Relaxed structures from a DFT study of one Ag atom on free-standing pristine monolayer 1H-WS2

They can include metastable forms and reference structures, such as a clean host or a free molecule. Learned potentials proposed many of the starting structures, and made any amorphous part.

A slab (1 Ag, 54 S and 27 W atoms, net moment 1 μB), relaxed in r2SCAN+rVV10:
82
Lattice="14.2655 8.2362 0 -14.2655 8.2362 0 0 0 17" pbc="T T F"
S -1.583 0.913 5.887
S 1.581 0.913 5.887
S -6.345 3.662 5.884
S -3.174 3.661 5.884
S -0.001 3.656 5.889
S 3.171 3.66 5.884
S 6.342 3.662 5.884
S -11.1 6.408 5.889
S -7.93 6.408 5.886
S -4.758 6.407 5.884
S -1.586 6.402 5.886
S 1.584 6.402 5.886
S 4.755 6.407 5.884
S 7.927 6.408 5.886
S 11.098 6.408 5.889
S -3.171 9.15 5.884
S -0.001 9.148 5.885
S 3.169 9.15 5.884
S -9.51 9.153 5.884
S -6.34 9.152 5.884
S 6.338 9.152 5.884
S 9.508 9.153 5.884
S -4.753 11.898 5.886
S -1.585 11.894 5.884
S 1.583 11.894 5.884
S 4.75 11.898 5.886
S -0.001 14.645 5.888
W -3.174 1.832 7.443
W 3.172 1.832 7.443
W -7.929 4.577 7.448
W -4.759 4.577 7.447
W 4.757 4.577 7.447
W 7.927 4.577 7.448
W -6.342 7.322 7.448
W -3.172 7.32 7.448
W -0.001 7.318 7.448
W 3.17 7.32 7.448
W 6.34 7.322 7.448
W -7.924 10.068 7.447
W -4.755 10.066 7.448
W -1.586 10.063 7.448
W 1.584 10.063 7.448
W 4.753 10.066 7.448
W 7.921 10.068 7.447
W -0.001 12.809 7.443
W -0.001 1.827 7.456
W -1.588 4.572 7.451
W 1.586 4.572 7.451
W -12.684 7.323 7.457
W -9.513 7.324 7.451
W 9.511 7.324 7.45
W 12.682 7.323 7.456
W -3.167 12.812 7.451
W 3.165 12.812 7.451
S -1.583 0.913 9.025
S 1.581 0.913 9.025
S -6.344 3.662 9.011
S -3.176 3.661 9.012
S -0.001 3.662 9.019
S 3.174 3.661 9.012
S 6.342 3.662 9.011
S -11.095 6.405 9.019
S -7.927 6.407 9.012
S -4.758 6.407 9.012
S -1.587 6.404 9.012
S 1.585 6.404 9.012
S 4.755 6.407 9.012
S 7.925 6.407 9.012
S 11.093 6.405 9.019
S -3.171 9.15 9.012
S -0.001 9.148 9.011
S 3.169 9.15 9.012
S -9.509 9.155 9.012
S -6.34 9.152 9.012
S 6.338 9.152 9.012
S 9.507 9.155 9.012
S -4.754 11.897 9.012
S -1.584 11.892 9.013
S 1.582 11.892 9.013
S 4.752 11.896 9.012
S -0.001 14.646 9.025
Ag -0.001 0.006 11.116

A slab (1 Ag, 54 S and 27 W atoms, net moment 1 μB), relaxed in r2SCAN+rVV10:
82
Lattice="14.2655 8.2362 0 -14.2655 8.2362 0 0 0 17" pbc="T T F"
S -1.586 0.914 5.876
S 1.585 0.916 5.879
S -6.343 3.661 5.877
S -3.173 3.657 5.879
S 0.001 3.657 5.879
S 3.171 3.661 5.877
S 6.342 3.662 5.878
S -11.098 6.409 5.879
S -7.927 6.407 5.877
S -4.757 6.405 5.877
S -1.586 6.403 5.878
S 1.584 6.405 5.877
S 4.755 6.407 5.877
S 7.926 6.409 5.879
S 11.095 6.406 5.876
S -3.171 9.149 5.877
S -0.002 9.149 5.877
S -9.51 9.153 5.877
S -6.34 9.152 5.877
S 3.168 9.152 5.877
S 6.338 9.153 5.877
S 9.508 9.152 5.879
S -4.753 11.897 5.879
S -1.586 11.896 5.879
S 1.58 11.897 5.879
S 4.751 11.898 5.878
S -0.002 14.642 5.876
W -0.001 1.828 7.442
W 3.172 1.832 7.441
W -7.928 4.577 7.441
W -4.758 4.575 7.441
W -1.586 4.573 7.442
W 1.586 4.575 7.441
W 4.756 4.577 7.441
W 7.927 4.577 7.442
W -12.683 7.322 7.442
W -9.511 7.323 7.441
W -6.341 7.321 7.441
W -3.171 7.319 7.441
W -0.001 7.319 7.441
W 3.169 7.321 7.441
W 6.338 7.323 7.441
W 9.511 7.322 7.442
W 12.679 7.321 7.438
W -7.925 10.067 7.441
W -4.755 10.065 7.441
W -1.586 10.063 7.441
W 1.583 10.065 7.442
W 4.752 10.067 7.441
W 7.921 10.068 7.441
W 11.094 10.064 7.442
W -3.169 12.813 7.442
W -0.003 12.813 7.442
W 3.167 12.813 7.442
S -1.586 0.914 9.014
S 1.587 0.917 9.008
S -6.344 3.662 9.005
S -3.172 3.661 9.006
S 0 3.661 9.006
S 3.172 3.662 9.005
S 6.341 3.662 9.004
S -11.095 6.407 9.006
S -7.926 6.407 9.004
S -4.757 6.406 9.004
S -1.586 6.404 9.004
S 1.585 6.406 9.004
S 4.754 6.407 9.004
S 7.923 6.407 9.006
S 11.095 6.407 9.015
S -3.171 9.148 9.005
S -0.001 9.148 9.005
S -9.509 9.153 9.005
S -6.341 9.151 9.004
S 3.168 9.151 9.005
S 6.337 9.153 9.005
S 9.506 9.153 9.008
S -4.756 11.896 9.006
S -1.586 11.893 9.009
S 1.584 11.895 9.006
S 4.752 11.898 9.004
S -0.002 14.643 9.014
Ag 12.68 7.32 11.124

A slab (1 Ag, 54 S and 27 W atoms, net moment 1 μB), relaxed in r2SCAN+rVV10:
82
Lattice="14.2655 8.2362 0 -14.2655 8.2362 0 0 0 17" pbc="T T F"
S -1.566 0.904 5.877
S 0.018 3.649 5.878
S -6.324 3.651 5.879
S -3.153 3.65 5.881
S 3.189 3.65 5.881
S -7.91 6.397 5.879
S -4.739 6.396 5.879
S -1.569 6.392 5.881
S 1.605 6.392 5.881
S 4.775 6.396 5.879
S 7.946 6.397 5.879
S -12.663 9.141 5.877
S -9.494 9.143 5.88
S -6.323 9.141 5.878
S -3.152 9.139 5.879
S 0.018 9.137 5.879
S 3.189 9.139 5.879
S 6.359 9.141 5.879
S 9.53 9.143 5.88
S -7.906 11.887 5.879
S -4.736 11.886 5.879
S -1.566 11.884 5.879
S 1.603 11.884 5.879
S 4.772 11.886 5.878
S -3.148 14.631 5.88
S 0.018 14.63 5.881
S 3.185 14.631 5.88
W -3.15 1.821 7.444
W 0.018 1.819 7.439
W -7.909 4.566 7.442
W -4.74 4.567 7.442
W -1.567 4.562 7.444
W 1.603 4.562 7.444
W 4.777 4.567 7.442
W -12.664 7.311 7.443
W -9.494 7.311 7.443
W -6.324 7.311 7.442
W -3.154 7.31 7.443
W 0.018 7.307 7.443
W 3.19 7.31 7.443
W 6.36 7.311 7.442
W 9.531 7.312 7.443
W -11.079 10.057 7.443
W -7.906 10.057 7.443
W -4.737 10.056 7.442
W -1.567 10.054 7.442
W 1.603 10.054 7.442
W 4.773 10.055 7.442
W 7.943 10.057 7.443
W -6.32 12.802 7.442
W -3.151 12.799 7.443
W 0.018 12.797 7.442
W 3.187 12.799 7.443
W -1.565 15.547 7.444
S -1.566 0.904 9.016
S 0.018 3.648 9.016
S -6.325 3.651 9.006
S -3.155 3.651 9.01
S 3.192 3.651 9.01
S -7.909 6.396 9.005
S -4.74 6.396 9.006
S -1.568 6.396 9.007
S 1.604 6.396 9.007
S 4.776 6.396 9.007
S 7.945 6.396 9.005
S -12.663 9.14 9.015
S -9.491 9.141 9.007
S -6.322 9.141 9.006
S -3.153 9.14 9.006
S 0.018 9.138 9.006
S 3.189 9.14 9.006
S 6.358 9.141 9.006
S 9.527 9.141 9.007
S -7.905 11.888 9.006
S -4.736 11.885 9.006
S -1.566 11.883 9.006
S 1.603 11.883 9.006
S 4.773 11.885 9.006
S -3.152 14.63 9.007
S 0.018 14.627 9.01
S 3.188 14.63 9.007
Ag 0.023 1.799 11.123

A slab (54 S and 27 W atoms), relaxed in r2SCAN+rVV10:
81
Lattice="14.2655 8.2362 0 -14.2655 8.2362 0 0 0 17" pbc="T T F"
S -1.586 0.915 6.937
S 1.584 0.915 6.937
S -6.342 3.661 6.936
S -3.171 3.66 6.936
S -0.001 3.66 6.937
S 3.169 3.66 6.936
S 6.339 3.661 6.936
S -11.097 6.406 6.937
S -7.927 6.406 6.936
S -4.756 6.406 6.936
S -1.586 6.405 6.936
S 1.584 6.405 6.936
S 4.754 6.406 6.936
S 7.925 6.406 6.936
S 11.095 6.406 6.937
S -9.512 9.151 6.936
S -6.341 9.151 6.936
S -3.171 9.151 6.936
S -0.001 9.151 6.936
S 3.169 9.151 6.936
S 6.339 9.151 6.936
S 9.51 9.151 6.936
S -4.756 11.897 6.936
S -1.586 11.897 6.937
S 1.584 11.897 6.937
S 4.753 11.897 6.936
S -0.001 14.642 6.937
W -3.171 1.83 8.5
W -0.001 1.83 8.501
W 3.169 1.83 8.5
W -7.927 4.576 8.5
W -4.756 4.576 8.5
W -1.586 4.575 8.5
W 1.584 4.575 8.5
W 4.754 4.575 8.499
W 7.924 4.576 8.499
W -12.682 7.321 8.501
W -9.512 7.321 8.5
W -6.341 7.321 8.499
W -3.171 7.321 8.499
W -0.001 7.321 8.5
W 3.169 7.321 8.499
W 6.339 7.321 8.499
W 9.509 7.321 8.5
W 12.679 7.321 8.501
W -7.926 10.066 8.499
W -4.756 10.066 8.499
W -1.586 10.066 8.5
W 1.584 10.066 8.5
W 4.754 10.066 8.499
W 7.924 10.066 8.5
W -3.171 12.812 8.5
W -0.001 12.812 8.501
W 3.169 12.812 8.5
S -1.586 0.915 10.064
S 1.584 0.915 10.064
S -6.342 3.66 10.063
S -3.172 3.661 10.063
S -0.001 3.66 10.064
S 3.169 3.661 10.063
S 6.339 3.661 10.063
S -11.096 6.406 10.064
S -7.926 6.406 10.063
S -4.756 6.406 10.063
S -1.586 6.406 10.063
S 1.584 6.406 10.063
S 4.754 6.406 10.063
S 7.924 6.406 10.063
S 11.094 6.406 10.064
S -9.511 9.151 10.063
S -6.341 9.151 10.063
S -3.171 9.151 10.063
S -0.001 9.151 10.063
S 3.169 9.151 10.063
S 6.339 9.151 10.063
S 9.509 9.151 10.063
S -4.756 11.897 10.063
S -1.586 11.896 10.064
S 1.584 11.896 10.064
S 4.754 11.896 10.063
S -0.001 14.642 10.064
